Relaxed structures from a DFT study of an adatom of Sb on free-standing monolayer 2H-WSe2

They can include metastable forms and reference structures, such as a clean host or a free molecule. Learned potentials proposed many of the starting structures, and made any amorphous part.

A slab (SbSe72W36, charge +2, net moment 1 μB), relaxed in r2SCAN+rVV10:
109
Lattice="19.7951 0 0 -9.8975 17.143 0 0 0 19" pbc="T T F"
Se 3.308 1.909 6.827
Se 6.603 1.907 6.811
Se 9.902 1.906 6.801
Se 13.199 1.909 6.81
Se 16.494 1.912 6.827
Se -1.657 4.747 6.843
Se 1.652 4.756 6.839
Se 4.954 4.764 6.812
Se 8.254 4.765 6.799
Se 11.551 4.765 6.802
Se 14.848 4.763 6.821
Se -3.301 7.615 6.82
Se -0.004 7.604 6.829
Se 3.299 7.617 6.813
Se 6.602 7.62 6.802
Se 9.902 7.62 6.802
Se 13.197 7.619 6.81
Se -4.952 10.475 6.82
Se -1.655 10.472 6.817
Se 1.647 10.473 6.81
Se 4.951 10.477 6.806
Se 8.252 10.474 6.81
Se 11.548 10.476 6.821
Se -6.612 13.333 6.841
Se -3.313 13.336 6.828
Se -0.004 13.332 6.809
Se 3.301 13.334 6.807
Se 6.607 13.336 6.821
Se 9.901 13.326 6.826
Se -4.952 16.195 6.835
Se -1.649 16.191 6.811
Se 1.653 16.192 6.805
Se 4.957 16.196 6.822
Se 8.257 16.196 6.841
Se -0.001 1.906 6.895
Se -8.25 16.188 6.893
W 3.335 0.039 8.519
W 6.608 0.006 8.486
W 9.902 0.003 8.472
W 13.195 0.005 8.478
W 16.496 0.013 8.5
W 1.701 2.866 8.521
W 4.97 2.868 8.488
W 8.257 2.862 8.47
W 11.547 2.862 8.471
W 14.834 2.859 8.492
W 18.095 2.86 8.525
W 0 5.702 8.507
W 3.31 5.718 8.488
W 6.608 5.718 8.471
W 9.901 5.715 8.468
W 13.192 5.717 8.478
W 16.489 5.719 8.497
W -1.654 8.569 8.488
W 1.652 8.571 8.481
W 4.954 8.572 8.473
W 8.252 8.567 8.471
W 11.547 8.566 8.478
W 14.842 8.568 8.484
W -3.302 11.425 8.487
W -0.001 11.427 8.478
W 3.3 11.428 8.473
W 6.601 11.423 8.478
W 9.892 11.417 8.492
W 13.198 11.42 8.496
W 11.525 14.236 8.522
W -4.959 14.292 8.505
W -1.648 14.287 8.48
W 1.65 14.287 8.472
W 4.947 14.284 8.481
W 8.259 14.278 8.5
W 9.87 17.128 8.533
Se 6.625 1.915 10.149
Se 9.902 1.907 10.138
Se 13.178 1.905 10.148
Se 4.972 4.778 10.149
Se 8.257 4.766 10.137
Se 11.542 4.763 10.141
Se 3.308 7.63 10.147
Se 6.603 7.62 10.139
Se 9.896 7.613 10.141
Se 13.191 7.616 10.149
Se 1.651 10.479 10.143
Se 4.947 10.474 10.141
Se 8.239 10.458 10.148
Se 0.003 13.333 10.143
Se 3.294 13.331 10.142
Se 6.588 13.32 10.149
Se -1.634 16.193 10.146
Se 1.648 16.19 10.14
Se 4.934 16.188 10.148
Se 3.351 1.932 10.189
Se 16.451 1.906 10.181
Se 0.03 1.959 10.175
Se -1.67 4.784 10.175
Se 1.672 4.79 10.172
Se 14.829 4.769 10.156
Se -3.306 7.628 10.157
Se 0.002 7.626 10.155
Se -4.944 10.466 10.157
Se -1.646 10.478 10.151
Se 11.545 10.458 10.155
Se -6.588 13.304 10.173
Se -3.292 13.331 10.153
Se 9.877 13.294 10.182
Se -8.185 16.185 10.167
Se -4.911 16.194 10.171
Se 8.203 16.165 10.178
Sb 0.704 0.393 12.201

A slab (SbSe72W36, charge +2, net moment 1 μB), relaxed in r2SCAN+rVV10:
109
Lattice="19.7951 0 0 -9.8975 17.143 0 0 0 19" pbc="T T F"
Se -0.002 1.911 6.566
Se 3.303 1.91 6.565
Se 6.599 1.908 6.569
Se 9.901 1.906 6.561
Se 13.195 1.904 6.561
Se 16.495 1.908 6.569
Se -1.653 4.761 6.564
Se 1.649 4.76 6.572
Se 4.954 4.763 6.565
Se 8.248 4.761 6.56
Se 11.547 4.765 6.559
Se 14.848 4.762 6.56
Se -3.3 7.621 6.561
Se 0.003 7.618 6.561
Se 3.299 7.617 6.561
Se 6.598 7.622 6.56
Se 9.901 7.619 6.56
Se 13.195 7.617 6.561
Se -4.947 10.475 6.565
Se -1.652 10.476 6.561
Se 1.649 10.479 6.56
Se 4.953 10.477 6.561
Se 8.248 10.473 6.565
Se 11.547 10.478 6.566
Se -6.596 13.325 6.567
Se -3.303 13.338 6.569
Se 0.001 13.335 6.562
Se 3.3 13.333 6.562
Se 6.601 13.339 6.57
Se 9.897 13.326 6.565
Se -8.248 16.193 6.618
Se -4.939 16.192 6.568
Se -1.649 16.191 6.564
Se 1.649 16.194 6.561
Se 4.95 16.193 6.563
Se 8.24 16.191 6.568
W 3.345 0.027 8.243
W 6.608 0.003 8.237
W 9.897 0.001 8.23
W 13.198 -0.001 8.23
W 16.49 0.002 8.237
W 19.748 0.028 8.243
W -1.648 2.862 8.237
W 1.652 2.852 8.241
W 4.948 2.862 8.237
W 8.254 2.859 8.231
W 11.549 2.862 8.228
W 14.84 2.861 8.231
W -3.3 5.718 8.229
W -0.007 5.716 8.232
W 3.305 5.715 8.232
W 6.604 5.719 8.229
W 9.896 5.714 8.227
W 13.198 5.711 8.227
W -1.648 8.569 8.228
W 1.652 8.575 8.228
W 4.946 8.572 8.228
W 8.251 8.565 8.229
W 11.548 8.572 8.23
W 14.844 8.568 8.229
W -6.594 11.421 8.237
W -3.298 11.431 8.232
W -0.003 11.428 8.228
W 3.302 11.426 8.228
W 6.6 11.43 8.231
W 9.894 11.425 8.236
W 11.548 14.236 8.242
W -4.955 14.287 8.241
W -1.647 14.287 8.232
W 1.651 14.291 8.229
W 4.945 14.29 8.232
W 8.256 14.286 8.241
Se -8.248 16.193 9.824
Se -0.007 1.925 9.914
Se 3.309 1.923 9.915
Se 6.607 1.913 9.901
Se 9.904 1.907 9.896
Se 13.193 1.905 9.897
Se 16.487 1.913 9.9
Se -1.656 4.77 9.901
Se 1.649 4.77 9.897
Se 4.957 4.771 9.9
Se 8.25 4.763 9.897
Se 11.547 4.765 9.895
Se 14.846 4.765 9.897
Se -3.299 7.622 9.896
Se 0.003 7.622 9.896
Se 3.299 7.621 9.897
Se 6.598 7.622 9.896
Se 9.9 7.616 9.896
Se 13.196 7.614 9.896
Se -4.942 10.468 9.899
Se -1.649 10.474 9.897
Se 1.649 10.479 9.895
Se 4.95 10.475 9.897
Se 8.243 10.466 9.898
Se 11.547 10.468 9.901
Se -6.588 13.314 9.912
Se -3.294 13.333 9.9
Se 0.005 13.333 9.896
Se 3.297 13.331 9.896
Se 6.593 13.333 9.899
Se 9.889 13.315 9.914
Se -4.925 16.19 9.912
Se -1.64 16.19 9.901
Se 1.649 16.194 9.897
Se 4.941 16.191 9.902
Se 8.226 16.188 9.912
Sb -8.249 16.203 12.441

A slab (SbSe72W36, net moment 1 μB), relaxed in r2SCAN+rVV10:
109
Lattice="19.7951 0 0 -9.8975 17.143 0 0 0 19" pbc="T T F"
Se -0.004 1.917 6.587
Se 3.304 1.915 6.591
Se 6.599 1.904 6.605
Se 9.898 1.904 6.603
Se 13.196 1.904 6.603
Se 16.495 1.904 6.603
Se -1.65 4.765 6.603
Se 1.65 4.761 6.608
Se 4.95 4.765 6.604
Se 8.248 4.762 6.604
Se 11.547 4.762 6.605
Se 14.846 4.762 6.603
Se -3.298 7.619 6.607
Se 0.001 7.62 6.607
Se 3.299 7.62 6.608
Se 6.598 7.619 6.608
Se 9.897 7.619 6.605
Se 13.197 7.618 6.605
Se -4.946 10.473 6.605
Se -1.649 10.476 6.608
Se 1.65 10.476 6.609
Se 4.949 10.476 6.608
Se 8.246 10.473 6.605
Se 11.547 10.477 6.608
Se -6.593 13.327 6.596
Se -3.301 13.333 6.611
Se 0 13.332 6.607
Se 3.299 13.332 6.607
Se 6.6 13.332 6.61
Se 9.893 13.327 6.598
Se -8.247 16.188 6.628
Se -4.937 16.186 6.586
Se -1.646 16.189 6.604
Se 1.65 16.189 6.606
Se 4.945 16.189 6.603
Se 8.235 16.185 6.583
W 19.751 0.018 8.247
W 3.343 0.015 8.254
W 9.898 0 8.27
W 13.197 0.001 8.269
W 1.649 2.846 8.265
W -1.647 2.859 8.266
W 4.947 2.86 8.268
W 8.25 2.857 8.269
W 11.547 2.856 8.269
W 14.845 2.857 8.268
W -3.3 5.713 8.27
W -0.002 5.714 8.271
W 3.302 5.714 8.271
W 6.599 5.713 8.271
W 9.897 5.714 8.27
W 13.197 5.714 8.27
W -4.949 8.57 8.271
W -1.649 8.571 8.273
W 1.65 8.57 8.273
W 4.948 8.571 8.273
W 8.249 8.571 8.272
W 11.548 8.569 8.27
W -6.591 11.43 8.269
W -3.3 11.425 8.272
W 0 11.429 8.273
W 3.3 11.429 8.274
W 6.6 11.425 8.273
W 9.891 11.429 8.27
W 11.55 14.246 8.268
W -4.956 14.293 8.271
W -1.648 14.287 8.271
W 1.65 14.284 8.272
W 4.948 14.287 8.271
W 8.255 14.295 8.269
W -3.3 17.136 8.266
W 6.6 17.137 8.265
Se -0.005 1.9 9.934
Se 3.304 1.903 9.936
Se 6.599 1.903 9.93
Se 9.898 1.905 9.935
Se 13.197 1.905 9.934
Se 16.496 1.903 9.929
Se -1.651 4.76 9.935
Se 1.649 4.754 9.931
Se 4.95 4.761 9.936
Se 8.249 4.76 9.935
Se 11.548 4.761 9.934
Se 14.846 4.76 9.935
Se -3.299 7.617 9.936
Se 0 7.617 9.938
Se 3.299 7.617 9.939
Se 6.599 7.618 9.937
Se 9.899 7.618 9.936
Se 13.197 7.617 9.936
Se -4.948 10.473 9.938
Se -1.65 10.476 9.938
Se 1.65 10.476 9.938
Se 4.949 10.476 9.939
Se 8.248 10.473 9.939
Se 11.548 10.476 9.932
Se -6.595 13.328 9.943
Se -3.303 13.336 9.934
Se 0 13.334 9.938
Se 3.3 13.334 9.938
Se 6.603 13.337 9.933
Se 9.895 13.328 9.942
Se -8.249 16.197 9.873
Se -4.949 16.194 9.941
Se -1.65 16.192 9.935
Se 1.65 16.191 9.935
Se 4.95 16.192 9.934
Se 8.251 16.196 9.939
Sb -8.244 16.139 12.417

A slab (SbSe72W36, charge +1, net moment 2 μB), relaxed in r2SCAN+rVV10:
109
Lattice="19.7951 0 0 -9.8975 17.143 0 0 0 19" pbc="T T F"
Se 0.007 1.914 6.583
Se 3.302 1.906 6.589
Se 6.6 1.906 6.583
Se 9.897 1.906 6.583
Se 13.194 1.906 6.59
Se 16.49 1.914 6.583
Se -1.649 4.76 6.592
Se 1.653 4.765 6.585
Se 4.951 4.762 6.583
Se 8.248 4.762 6.583
Se 11.546 4.762 6.583
Se 14.843 4.764 6.586
Se -3.299 7.619 6.585
Se 0.001 7.619 6.585
Se 3.3 7.619 6.584
Se 6.599 7.617 6.583
Se 9.897 7.617 6.583
Se 13.197 7.619 6.585
Se -4.949 10.476 6.585
Se -1.649 10.476 6.585
Se 1.651 10.476 6.585
Se 4.948 10.472 6.586
Se 8.248 10.473 6.59
Se 11.548 10.472 6.586
Se -6.6 13.334 6.592
Se -3.299 13.334 6.585
Se 0.001 13.334 6.585
Se 3.301 13.334 6.593
Se 6.593 13.323 6.584
Se 9.903 13.323 6.583
Se -8.236 16.191 6.583
Se -4.944 16.192 6.586
Se -1.649 16.191 6.585
Se 1.646 16.192 6.586
Se 4.937 16.191 6.584
Se 8.248 16.191 6.631
W 8.248 2.858 8.25
W 6.599 5.714 8.249
W 9.897 5.714 8.25
W 0.049 0.028 8.254
W 3.307 -0.001 8.255
W 6.601 0.002 8.251
W 9.896 0.002 8.251
W 13.19 -0.001 8.256
W 16.448 0.028 8.254
W 1.653 2.864 8.255
W 4.954 2.86 8.251
W 11.543 2.86 8.252
W 14.844 2.864 8.256
W 18.146 2.851 8.257
W 0.004 5.715 8.252
W 3.303 5.715 8.251
W 13.194 5.715 8.251
W 16.493 5.715 8.253
W -4.949 8.571 8.251
W -1.649 8.571 8.25
W 1.65 8.571 8.251
W 4.95 8.568 8.251
W 8.248 8.566 8.252
W 11.546 8.568 8.251
W -3.3 11.429 8.251
W 0.001 11.429 8.251
W 3.3 11.425 8.253
W 6.594 11.423 8.256
W 9.902 11.423 8.256
W 13.196 11.425 8.253
W 8.248 14.23 8.254
W -4.946 14.288 8.253
W -1.649 14.286 8.251
W 1.647 14.288 8.253
W 4.955 14.289 8.258
W 11.542 14.289 8.257
Se 8.248 16.191 9.821
Se 0.01 1.922 9.928
Se 3.308 1.909 9.918
Se 6.602 1.906 9.917
Se 9.895 1.907 9.917
Se 13.189 1.91 9.919
Se 16.487 1.922 9.928
Se -1.649 4.766 9.916
Se 1.655 4.77 9.919
Se 4.952 4.763 9.917
Se 8.248 4.762 9.915
Se 11.544 4.764 9.917
Se 14.841 4.77 9.919
Se -3.299 7.621 9.917
Se 0.001 7.621 9.917
Se 3.3 7.619 9.916
Se 6.599 7.615 9.917
Se 9.898 7.615 9.917
Se 13.197 7.619 9.916
Se -4.947 10.475 9.917
Se -1.649 10.476 9.916
Se 1.648 10.475 9.918
Se 4.945 10.467 9.92
Se 8.248 10.466 9.919
Se 11.552 10.467 9.92
Se -6.595 13.331 9.917
Se -3.297 13.332 9.917
Se -0.001 13.332 9.918
Se 3.296 13.331 9.917
Se 6.589 13.316 9.929
Se 9.908 13.316 9.928
Se -8.227 16.19 9.928
Se -4.939 16.191 9.919
Se -1.649 16.191 9.917
Se 1.64 16.191 9.92
Se 4.929 16.19 9.929
Sb 8.248 16.188 12.417

A slab (SbSe72W36, charge +1), relaxed in r2SCAN+rVV10:
109
Lattice="19.7951 0 0 -9.8975 17.143 0 0 0 19" pbc="T T F"
Se 0.003 1.91 6.837
Se 3.297 1.916 6.793
Se 6.595 1.91 6.779
Se 9.891 1.905 6.772
Se 13.186 1.903 6.771
Se 16.483 1.912 6.769
Se 1.656 4.749 6.815
Se -1.646 4.763 6.796
Se 4.945 4.765 6.797
Se 8.241 4.766 6.779
Se 11.539 4.767 6.769
Se 14.842 4.772 6.771
Se -3.295 7.62 6.78
Se 0.007 7.607 6.801
Se 3.301 7.616 6.801
Se 6.595 7.621 6.792
Se 9.89 7.623 6.779
Se 13.193 7.625 6.771
Se -4.946 10.475 6.773
Se -1.641 10.471 6.783
Se 1.658 10.472 6.796
Se 4.953 10.477 6.801
Se 8.244 10.479 6.797
Se 11.541 10.477 6.779
Se -6.598 13.329 6.772
Se -3.293 13.33 6.772
Se 0.009 13.329 6.783
Se 3.313 13.333 6.802
Se 6.612 13.334 6.815
Se 9.886 13.33 6.793
Se -8.246 16.189 6.769
Se -4.945 16.193 6.772
Se -1.647 16.189 6.774
Se 1.65 16.187 6.781
Se 4.949 16.187 6.796
Se 8.245 16.186 6.837
W 6.602 0.001 8.44
W 9.896 0.002 8.441
W 13.19 0.004 8.449
W 8.247 2.859 8.443
W 11.538 2.862 8.435
W 14.827 2.868 8.435
W 9.894 5.716 8.442
W 13.188 5.72 8.435
W 16.489 5.719 8.449
W -4.951 8.572 8.44
W 11.545 8.571 8.442
W -6.597 11.425 8.44
W -3.297 11.427 8.441
W -8.244 14.285 8.442
W -4.944 14.283 8.435
W -1.647 14.285 8.441
W -6.596 17.14 8.442
W 16.468 0.043 8.461
W 1.681 2.855 8.491
W 4.955 2.856 8.46
W 18.094 2.859 8.461
W 0.001 5.703 8.474
W 3.303 5.715 8.473
W 6.6 5.715 8.456
W -1.65 8.569 8.453
W 1.653 8.569 8.465
W 4.952 8.57 8.465
W 8.248 8.57 8.456
W 0.003 11.427 8.453
W 3.303 11.427 8.465
W 6.6 11.425 8.473
W 9.902 11.424 8.459
W 1.651 14.288 8.453
W 4.959 14.291 8.474
W 8.266 14.259 8.491
W -9.86 17.121 8.461
Se -0.041 1.908 10.135
Se 3.329 1.888 10.134
Se 6.611 1.899 10.113
Se 9.896 1.907 10.106
Se 13.179 1.916 10.105
Se 16.446 1.933 10.124
Se -1.671 4.77 10.128
Se 1.66 4.772 10.144
Se 4.96 4.76 10.129
Se 8.254 4.76 10.113
Se 11.543 4.764 10.103
Se 14.828 4.772 10.105
Se -3.308 7.624 10.113
Se -0.005 7.621 10.128
Se 3.303 7.623 10.134
Se 6.604 7.616 10.126
Se 9.902 7.615 10.113
Se 13.194 7.62 10.105
Se -4.947 10.476 10.106
Se -1.653 10.478 10.114
Se 1.646 10.478 10.127
Se 4.947 10.471 10.134
Se 8.256 10.467 10.129
Se 11.559 10.468 10.113
Se -6.588 13.329 10.103
Se -3.298 13.333 10.104
Se -0.003 13.335 10.114
Se 3.295 13.337 10.128
Se 6.595 13.319 10.145
Se 9.927 13.316 10.134
Se -8.216 16.172 10.111
Se -4.94 16.184 10.103
Se -1.649 16.189 10.106
Se 1.641 16.196 10.114
Se 4.931 16.205 10.128
Se 8.225 16.225 10.135
Sb 18.945 0.491 12.231

A slab (SbSe72W36, charge +1, net moment 2 μB), relaxed in HSE06:
109
Lattice="19.7233 0 0 -9.8616 17.0809 0 0 0 19" pbc="T T F"
Se 0.006 1.905 6.58
Se 3.289 1.899 6.581
Se 6.575 1.899 6.574
Se 9.861 1.899 6.574
Se 13.147 1.899 6.582
Se 16.43 1.905 6.58
Se -1.644 4.742 6.584
Se 1.646 4.747 6.577
Se 4.932 4.745 6.574
Se 8.218 4.745 6.573
Se 11.504 4.745 6.574
Se 14.79 4.747 6.577
Se -3.287 7.591 6.575
Se 0 7.591 6.575
Se 3.288 7.591 6.575
Se 6.575 7.59 6.573
Se 9.861 7.59 6.573
Se 13.149 7.591 6.575
Se -4.931 10.438 6.575
Se -1.643 10.438 6.575
Se 1.644 10.438 6.575
Se 4.93 10.435 6.577
Se 8.218 10.436 6.581
Se 11.506 10.435 6.577
Se -6.577 13.287 6.583
Se -3.288 13.286 6.575
Se 0.001 13.286 6.575
Se 3.29 13.287 6.583
Se 6.571 13.276 6.579
Se 9.865 13.276 6.579
Se -8.209 16.134 6.579
Se -4.928 16.133 6.577
Se -1.643 16.132 6.575
Se 1.641 16.133 6.577
Se 4.922 16.134 6.579
Se 8.218 16.132 6.63
W 0.045 0.026 8.25
W 3.295 -0.001 8.245
W 6.577 0.002 8.238
W 9.86 0.002 8.238
W 13.141 -0.001 8.245
W 4.935 2.849 8.239
W 8.218 2.848 8.236
W 11.501 2.849 8.239
W 18.08 2.842 8.248
W 1.647 2.854 8.245
W 14.79 2.854 8.245
W 0.003 5.695 8.24
W 3.29 5.694 8.238
W 6.575 5.693 8.236
W 9.861 5.693 8.236
W 13.146 5.694 8.238
W 16.433 5.695 8.24
W -4.931 8.54 8.237
W -1.643 8.54 8.237
W 1.644 8.54 8.237
W 4.932 8.537 8.237
W 8.218 8.536 8.238
W 11.504 8.537 8.237
W -3.288 11.388 8.237
W 0.001 11.388 8.237
W 3.288 11.384 8.24
W 6.57 11.381 8.244
W 9.866 11.381 8.244
W 13.149 11.384 8.24
W -4.928 14.236 8.24
W -1.644 14.234 8.237
W 1.641 14.236 8.24
W 4.935 14.237 8.248
W 8.218 14.182 8.249
W 11.501 14.237 8.248
W 16.391 0.026 8.25
Se 8.218 16.131 9.823
Se 0.011 1.919 9.915
Se 3.297 1.903 9.903
Se 6.578 1.9 9.9
Se 9.858 1.9 9.901
Se 13.139 1.903 9.903
Se 16.425 1.919 9.915
Se 4.934 4.747 9.9
Se 8.218 4.745 9.898
Se 11.502 4.747 9.901
Se -1.643 4.751 9.902
Se 1.649 4.754 9.904
Se 14.787 4.754 9.904
Se -3.287 7.594 9.901
Se 0 7.594 9.901
Se 3.288 7.592 9.9
Se 6.574 7.588 9.9
Se 9.862 7.588 9.9
Se 13.149 7.592 9.9
Se -4.929 10.437 9.9
Se -1.644 10.438 9.898
Se 1.642 10.437 9.9
Se 4.926 10.429 9.903
Se 8.218 10.428 9.903
Se 11.511 10.429 9.903
Se -6.569 13.282 9.901
Se -3.285 13.284 9.9
Se -0.002 13.284 9.9
Se 3.282 13.282 9.901
Se 6.562 13.265 9.915
Se 9.875 13.265 9.914
Se -8.194 16.131 9.915
Se -4.92 16.132 9.904
Se -1.644 16.132 9.9
Se 1.633 16.132 9.904
Se 4.908 16.131 9.915
Sb 8.221 16.116 12.427

A slab (SbSe72W36, net moment 1 μB), relaxed in HSE06:
109
Lattice="19.7233 0 0 -9.8616 17.0809 0 0 0 19" pbc="T T F"
Se -0.003 1.908 6.578
Se 3.291 1.906 6.582
Se 6.574 1.897 6.59
Se 9.862 1.897 6.586
Se 13.149 1.897 6.586
Se 16.437 1.897 6.589
Se -1.644 4.747 6.588
Se 1.644 4.743 6.594
Se 4.932 4.747 6.589
Se 8.218 4.745 6.587
Se 11.505 4.745 6.587
Se 14.793 4.745 6.587
Se -3.286 7.592 6.59
Se 0 7.592 6.59
Se 3.287 7.592 6.59
Se 6.574 7.592 6.59
Se 9.862 7.592 6.588
Se 13.149 7.592 6.588
Se -4.929 10.437 6.589
Se -1.644 10.439 6.591
Se 1.644 10.438 6.591
Se 4.931 10.439 6.591
Se 8.217 10.437 6.59
Se 11.505 10.44 6.593
Se -6.571 13.281 6.587
Se -3.29 13.286 6.596
Se -0.001 13.284 6.59
Se 3.288 13.284 6.59
Se 6.578 13.286 6.595
Se 9.859 13.28 6.588
Se -8.216 16.129 6.618
Se -4.922 16.128 6.577
Se -1.642 16.131 6.588
Se 1.644 16.131 6.589
Se 4.929 16.131 6.588
Se 8.208 16.128 6.575
W 3.325 0.014 8.244
W 9.862 0.001 8.249
W 13.149 0.001 8.249
W 19.686 0.016 8.238
W -1.641 2.849 8.249
W 8.22 2.847 8.249
W 11.505 2.846 8.248
W 14.791 2.847 8.248
W -3.288 5.693 8.25
W 9.862 5.693 8.249
W 13.15 5.693 8.248
W -3.288 17.075 8.249
W 6.576 17.076 8.249
W 1.643 2.838 8.25
W 4.929 2.85 8.25
W -0.002 5.694 8.252
W 3.289 5.694 8.252
W 6.575 5.693 8.25
W -4.931 8.54 8.251
W -1.643 8.541 8.252
W 1.644 8.54 8.252
W 4.93 8.541 8.252
W 8.219 8.54 8.251
W 11.506 8.539 8.25
W -6.568 11.389 8.252
W -3.288 11.384 8.253
W -0.001 11.388 8.252
W 3.288 11.388 8.252
W 6.576 11.385 8.253
W 9.856 11.387 8.253
W -4.938 14.241 8.255
W -1.642 14.235 8.252
W 1.644 14.233 8.251
W 4.93 14.235 8.252
W 8.225 14.242 8.254
W 11.507 14.2 8.257
Se -0.005 1.896 9.916
Se 3.293 1.899 9.917
Se 6.576 1.897 9.909
Se 9.862 1.898 9.911
Se 13.149 1.898 9.91
Se 16.435 1.897 9.909
Se -1.645 4.745 9.912
Se 1.643 4.74 9.91
Se 4.933 4.746 9.914
Se 8.219 4.744 9.911
Se 11.506 4.744 9.909
Se 14.792 4.744 9.911
Se -3.287 7.59 9.912
Se 0 7.591 9.914
Se 3.287 7.591 9.914
Se 6.575 7.59 9.912
Se 9.862 7.59 9.912
Se 13.149 7.59 9.912
Se -4.929 10.435 9.915
Se -1.643 10.438 9.914
Se 1.644 10.438 9.913
Se 4.931 10.438 9.915
Se 8.216 10.434 9.916
Se 11.506 10.437 9.911
Se -6.57 13.279 9.924
Se -3.289 13.287 9.912
Se 0 13.285 9.914
Se 3.287 13.286 9.914
Se 6.576 13.288 9.912
Se 9.857 13.278 9.923
Se -8.219 16.139 9.864
Se -4.929 16.135 9.923
Se -1.642 16.133 9.913
Se 1.644 16.132 9.911
Se 4.93 16.133 9.912
Se 8.219 16.137 9.921
Sb -8.214 16.088 12.425

A slab (SbSe72W36, charge +2, net moment 1 μB), relaxed in HSE06:
109
Lattice="19.7233 0 0 -9.8616 17.0809 0 0 0 19" pbc="T T F"
Se 6.573 1.898 6.548
Se 9.863 1.9 6.549
Se 4.933 4.746 6.55
Se 8.22 4.742 6.547
Se 11.503 4.744 6.55
Se 3.289 7.589 6.549
Se 6.573 7.591 6.549
Se 9.863 7.593 6.548
Se 13.15 7.589 6.549
Se -1.642 10.436 6.549
Se -3.29 13.285 6.549
Se 0.003 13.288 6.55
Se -1.642 16.13 6.549
Se 0.005 1.903 6.563
Se 3.288 1.896 6.558
Se 13.15 1.895 6.558
Se 16.43 1.901 6.562
Se -1.642 4.737 6.559
Se 1.643 4.744 6.553
Se 14.792 4.746 6.555
Se -3.29 7.589 6.55
Se 0.002 7.591 6.551
Se -4.931 10.44 6.55
Se 1.643 10.439 6.551
Se 4.933 10.439 6.553
Se 8.219 10.436 6.56
Se 11.502 10.436 6.553
Se -6.578 13.286 6.562
Se 3.293 13.285 6.561
Se 6.572 13.28 6.562
Se 9.864 13.281 6.56
Se -8.215 16.133 6.559
Se -4.929 16.135 6.554
Se 1.641 16.133 6.555
Se 4.927 16.135 6.561
Se 8.219 16.13 6.614
W 0.042 0.024 8.237
W 6.58 0.002 8.214
W 9.857 0.005 8.214
W 16.397 0.023 8.237
W 8.216 2.845 8.212
W 11.506 2.847 8.216
W 18.078 2.841 8.23
W 1.651 2.854 8.224
W 4.934 2.85 8.216
W 14.787 2.854 8.225
W -3.285 5.694 8.218
W 0.001 5.695 8.218
W 3.287 5.692 8.214
W 6.579 5.693 8.212
W 9.859 5.696 8.212
W 13.145 5.693 8.215
W -4.933 8.542 8.213
W -1.646 8.537 8.213
W 1.648 8.539 8.214
W 4.93 8.541 8.215
W 8.217 8.532 8.216
W 11.508 8.538 8.214
W -3.284 11.387 8.213
W -0.002 11.391 8.213
W 3.288 11.381 8.218
W 6.572 11.381 8.225
W 9.866 11.385 8.224
W 13.146 11.38 8.217
W -8.221 14.238 8.229
W -4.928 14.238 8.217
W -1.645 14.231 8.213
W 1.644 14.234 8.218
W 4.933 14.24 8.23
W 8.218 14.183 8.236
W -6.571 17.077 8.224
W 3.281 17.079 8.225
Se 8.22 16.129 9.824
Se 0.012 1.921 9.897
Se 3.299 1.901 9.883
Se 6.576 1.899 9.878
Se 9.859 1.901 9.878
Se 13.14 1.901 9.885
Se 16.423 1.92 9.898
Se 4.935 4.748 9.877
Se 8.22 4.742 9.876
Se 11.5 4.746 9.878
Se -1.642 4.751 9.884
Se 1.647 4.754 9.883
Se 14.788 4.756 9.882
Se -3.29 7.594 9.878
Se 0.001 7.596 9.877
Se 3.289 7.589 9.878
Se 6.572 7.587 9.878
Se 9.864 7.589 9.878
Se 13.15 7.589 9.878
Se -4.927 10.438 9.878
Se -1.642 10.436 9.876
Se 1.639 10.437 9.878
Se 4.926 10.43 9.884
Se 8.22 10.425 9.883
Se 11.509 10.428 9.883
Se -6.566 13.279 9.88
Se -3.286 13.283 9.878
Se -0.002 13.285 9.879
Se 3.282 13.279 9.883
Se 6.559 13.265 9.898
Se 9.877 13.266 9.899
Se -8.195 16.13 9.9
Se -4.918 16.134 9.882
Se -1.642 16.129 9.877
Se 1.63 16.132 9.882
Se 4.907 16.132 9.9
Sb 8.238 16.115 12.453
